Relaxed crystal structures

KAg2FeV2O8 (P-3), relaxed in r2SCAN+U:
{"group": "P-3", "cell": {"a": 5.471, "c": 7.292}, "sites": [["K", "1a", 0, 0, 0], ["Ag", "2d", "1/3", "2/3", 0.2802], ["Fe", "1b", 0, 0, 0.5], ["V", "2d", "1/3", "2/3", 0.7363], ["O", "2d", "1/3", "2/3", 0.9627], ["O", "6g", 0.0824, 0.3308, 0.6613]]}

Ag2FeO4 (Fddd), relaxed in r2SCAN+U:
{"group": "Fddd", "origin": 2, "cell": {"a": 6.029, "b": 10.735, "c": 11.45}, "sites": [["Fe", "8a", 0.125, 0.125, 0.125], ["Ag", "16f", 0.125, 0.4853, 0.125], ["O", "32h", -0.0547, 0.0091, 0.2004]]}

NaAgFe2O4 (P-3m1), relaxed in r2SCAN+U:
{"group": "P-3m1", "cell": {"a": 3.035, "c": 11.581}, "sites": [["Ag", "1a", 0, 0, 0], ["Na", "1b", 0, 0, 0.5], ["Fe", "2d", "1/3", "2/3", 0.269], ["O", "2c", 0, 0, 0.1803], ["O", "2d", "2/3", "1/3", 0.3632]]}

Ba3AgCoFeO8 (P3m1), relaxed in r2SCAN+U:
{"group": "P3m1", "cell": {"a": 5.801, "c": 7.493}, "sites": [["Ba", "1a", 0, 0, 0], ["Ag", "1a", 0, 0, 0.4983], ["Ba", "1b", "1/3", "2/3", 0.3523], ["Ba", "1c", "2/3", "1/3", 0.6509], ["Co", "1b", "1/3", "2/3", 0.7871], ["Fe", "1c", "2/3", "1/3", 0.2123], ["O", "1b", "1/3", "2/3", 1.0181], ["O", "1c", "2/3", "1/3", -0.0216], ["O", "3d", 0.17, 0.34, 0.6901], ["O", "3d", 0.8315, 0.663, 0.3138]]}

Ba3AgCoFeO8 (Cm), relaxed in r2SCAN+U:
{"group": "Cm", "cell": {"a": 10.106, "b": 5.804, "c": 7.435, "beta": 89.56}, "sites": [["Ba", "2a", 0, 0, 0], ["Ag", "2a", -0.0206, 0, 0.4967], ["Ba", "2a", 0.3182, 0, 0.3467], ["Ba", "2a", 0.6467, 0, 0.6536], ["Co", "2a", 0.3099, 0, 0.7855], ["Fe", "2a", 0.6487, 0, 0.2093], ["O", "2a", 0.2732, 0, 1.0143], ["O", "2a", 0.1523, 0, 0.6737], ["O", "4b", 0.3931, 0.2466, 0.6949], ["O", "2a", 0.5982, 0, 0.9831], ["O", "2a", 0.8171, 0, 0.2969], ["O", "4b", 0.5709, 0.2446, 0.3215]]}

Ba3AgGaGeO8 (Cm), relaxed in r2SCAN+U:
{"group": "Cm", "cell": {"a": 10.896, "b": 5.588, "c": 7.523, "beta": 78.55}, "sites": [["Ba", "2a", 0, 0, 0], ["Ag", "2a", -0.0248, 0, 0.5023], ["Ba", "2a", 0.3168, 0, 0.2805], ["Ba", "2a", 0.6423, 0, 0.6355], ["Ge", "2a", 0.3195, 0, 0.755], ["Ga", "2a", 0.6312, 0, 0.1915], ["O", "2a", 0.2514, 0, 0.981], ["O", "2a", 0.2004, 0, 0.6288], ["O", "4b", 0.42, 0.2534, 0.7047], ["O", "2a", 0.5687, 0, 0.9877], ["O", "2a", 0.7794, 0, 0.2608], ["O", "4b", 0.5324, 0.2547, 0.3148]]}

AgFe5O8 (F-43m), relaxed in r2SCAN+U:
{"group": "F-43m", "cell": {"a": 8.596}, "sites": [["Ag", "4a", 0, 0, 0], ["Fe", "4d", 0.75, 0.75, 0.75], ["Fe", "16e", 0.3725, 0.3725, 0.3725], ["O", "16e", 0.1434, 0.1434, 0.1434], ["O", "16e", 0.6188, 0.6188, 0.6188]]}

KAgFe2O4 (P-3m1), relaxed in r2SCAN+U:
{"group": "P-3m1", "cell": {"a": 3.072, "c": 12.26}, "sites": [["Ag", "1a", 0, 0, 0], ["K", "1b", 0, 0, 0.5], ["Fe", "2d", "1/3", "2/3", 0.2526], ["O", "2c", 0, 0, 0.1702], ["O", "2d", "2/3", "1/3", 0.3404]]}

Na2AgFe3O6 (R-3m), relaxed in r2SCAN+U:
{"group": "R-3m", "cell": {"a": 3.033, "c": 50.782}, "sites": [["Ag", "3a", 0, 0, 0], ["Fe", "3b", 0, 0, 0.5], ["Fe", "6c", 0, 0, 0.272], ["Na", "6c", 0, 0, 0.1141], ["O", "6c", 0, 0, 0.0411], ["O", "6c", 0, 0, 0.4162], ["O", "6c", 0, 0, 0.188]]}

LiAgFe2O4 (P-3m1), relaxed in r2SCAN+U:
{"group": "P-3m1", "cell": {"a": 2.998, "c": 11.083}, "sites": [["Ag", "1a", 0, 0, 0], ["Li", "1b", 0, 0, 0.5], ["Fe", "2d", "1/3", "2/3", 0.2828], ["O", "2c", 0, 0, 0.1885], ["O", "2d", "2/3", "1/3", 0.3825]]}

Na3AgFe2O6 (C2/m), relaxed in r2SCAN+U:
{"group": "C2/m", "cell": {"a": 5.352, "b": 9.271, "c": 5.657, "beta": 108.45}, "sites": [["Ag", "2a", 0, 0, 0], ["Fe", "4g", 0, 0.333, 0], ["Na", "2d", 0, 0.5, 0.5], ["Na", "4h", 0, 0.1627, 0.5], ["O", "4i", 0.7167, 0, 0.2099], ["O", "8j", 0.2469, 0.1768, 0.2096]]}

NaAgFe2O4 (P21), relaxed in r2SCAN+U:
{"group": "P2_1", "cell": {"a": 7.093, "b": 5.421, "c": 5.722, "beta": 89.52}, "sites": [["Fe", "2a", 0.1217, 0.0061, 0.0686], ["Fe", "2a", 0.3715, 0, 0.5594], ["Na", "2a", 0.1279, 0.4941, 0.4249], ["Ag", "2a", 0.3997, 0.4797, 0.9488], ["O", "2a", 0.0949, 0.3497, 0.0441], ["O", "2a", 0.4109, 0.3408, 0.5476], ["O", "2a", 0.1577, 0.9237, 0.3822], ["O", "2a", 0.3204, 0.905, 0.8703]]}

NaAgFe2O4 (P63/mmc), relaxed in r2SCAN+U:
{"group": "P6_3/mmc", "cell": {"a": 3.035, "c": 23.162}, "sites": [["Na", "2a", 0, 0, 0], ["Ag", "2b", 0, 0, 0.25], ["Fe", "4f", "1/3", "2/3", 0.1155], ["O", "4e", 0, 0, 0.1599], ["O", "4f", "2/3", "1/3", 0.0684]]}
